Relaxed surfaces of AlGa3P4 (I-42m)

Miller indices refer to the conventional cell with roughly a = 5.5 Å, c = 10.9 Å. A slab's termination, or an adsorbate's site, needn't be the most stable one. Unless it was free, the lattice is the bulk crystal's, which may come from another functional.

A (110) slab (3 Al, 9 Ga and 12 P atoms), relaxed in r2SCAN with the first 8 atoms held:
24
Lattice="6.6858 0 0 -2.228 6.3036 0 0 0 23.5926" pbc="T T F"
Ga 3.343 0 10.832
P 5.572 0.788 10.834
Ga -1.114 3.152 10.832
P 1.115 3.94 10.83
Ga 0 0 12.762
P 2.227 0.786 12.762
Al 2.229 3.152 12.762
P 4.459 3.941 12.762
P 5.666 0.721 6.796
P 1.22 3.865 6.795
Ga -0.817 2.945 7.399
Ga 1.408 6.093 7.399
Al 6.653 0.023 8.833
Ga 2.205 3.169 8.842
P 2.2 0.807 8.911
P 4.43 3.961 8.911
P 5.549 0.804 14.689
P 1.095 3.954 14.693
Ga 3.317 0.017 14.755
Ga 5.547 3.171 14.755
Ga 2.528 2.941 16.217
Al -1.929 6.092 16.211
P 2.34 0.714 16.805
P 4.565 3.859 16.805

A (102) slab (6 Al, 18 Ga and 24 P atoms), relaxed in r2SCAN:
48
Lattice="5.4592 0 0 0 15.4404 0 0 0 23.5923" pbc="T T F"
P 1.403 1.932 6.782
P 1.421 5.786 6.776
P 1.419 9.643 6.777
P 1.418 13.517 6.772
Ga 0.294 3.865 7.407
Ga 0.294 7.715 7.389
Al 0.297 11.58 7.384
Ga 0.291 15.438 7.398
Al 2.632 1.93 8.803
Ga 2.637 5.79 8.819
Ga 2.633 9.651 8.815
Ga 2.629 13.507 8.814
P 3.997 3.861 8.924
P 4 7.721 8.919
P 3.998 11.579 8.911
P 3.995 15.437 8.921
P 1.297 1.929 10.792
P 1.294 5.79 10.801
P 1.294 9.65 10.799
P 1.289 13.51 10.797
Ga 5.377 0.002 10.865
Ga 5.379 3.858 10.87
Al 5.374 7.72 10.866
Ga 5.375 11.579 10.862
Ga 2.649 1.93 12.722
Ga 2.648 5.787 12.727
Ga 2.646 9.65 12.73
Al 2.645 13.509 12.726
P 4.023 -0.001 12.792
P 4.027 3.859 12.8
P 4.019 7.719 12.795
P 4.024 11.579 12.793
P 1.267 1.928 14.668
P 1.265 5.791 14.671
P 1.269 9.65 14.681
P 1.271 13.508 14.674
Al 5.361 3.859 14.79
Ga 5.359 7.721 14.778
Ga 5.363 11.578 14.777
Ga 5.367 15.438 14.773
Ga 3.023 1.923 16.186
Ga 3.02 5.791 16.195
Al 3.027 9.649 16.208
Ga 3.024 13.514 16.204
P 4.151 0.002 16.816
P 4.133 3.856 16.81
P 4.148 7.712 16.82
P 4.149 11.586 16.815

A (001) slab (3 Al, 9 Ga and 12 P atoms), relaxed in r2SCAN:
24
Lattice="5.4592 0 0 0 5.4592 0 0 0 30.3162" pbc="T T F"
Ga 0 2.73 8.056
P 1.534 1.196 8.24
P 3.925 4.263 8.24
Ga 0 0 9.695
Al 2.73 2.73 9.672
P 4.09 1.367 11.065
P 1.369 4.092 11.065
Ga 2.73 0 12.431
Ga 0 2.73 12.427
P 1.365 1.367 13.794
P 4.094 4.092 13.794
Al 0 0 15.158
Ga 2.73 2.73 15.158
P 4.094 1.367 16.522
P 1.365 4.092 16.522
Ga 2.73 0 17.885
Ga 0 2.73 17.889
P 1.369 1.367 19.251
P 4.09 4.092 19.251
Ga 0 0 20.621
Al 2.73 2.73 20.644
P 3.925 1.196 22.076
P 1.534 4.263 22.076
Ga 0 2.73 22.26

A (211) slab (5 Al, 15 Ga and 20 P atoms), relaxed in r2SCAN with the first 16 atoms held:
40
Lattice="6.6858 0 0 -0.0008 10.213 0 0 0 25.5558" pbc="T T F"
P 6.684 2.19 10.545
Ga 4.457 2.918 10.842
P 5.571 8.753 11.142
Ga 3.342 9.483 11.438
P 4.458 5.105 11.735
Al 2.228 5.836 12.034
P 3.343 1.46 12.33
Ga 1.114 2.188 12.629
P 2.227 8.026 12.928
Ga -0.001 8.754 13.225
P 1.114 4.376 13.525
Ga 5.571 5.106 13.821
P 0.001 0.728 14.118
Al 4.457 1.459 14.416
P 5.571 7.296 14.712
Ga 3.342 8.024 15.012
P 6.429 2.888 7.002
P 5.833 0.724 7.367
Al 4.717 4.264 7.764
P 4.664 6.594 7.944
Ga 3.736 0.766 8.269
P 3.163 2.93 8.792
Ga 2.607 7.149 8.781
Ga 0.925 3.582 8.97
P 2.266 9.438 9.255
Al 6.664 0.057 9.564
P 1.078 5.791 9.876
Ga 5.54 6.585 10.2
P 4.437 3.641 15.299
Ga 2.185 4.291 15.675
P 3.274 0.037 15.873
Ga 1.007 0.775 16.293
P 2.204 6.521 16.449
Al 0.038 7.351 16.919
Ga 5.904 3.985 17.103
P 1.223 2.895 17.284
Ga 4.575 9.385 17.608
P 0.129 9.514 17.883
Ga 3.882 7.041 17.964
P 5.728 5.81 18.473
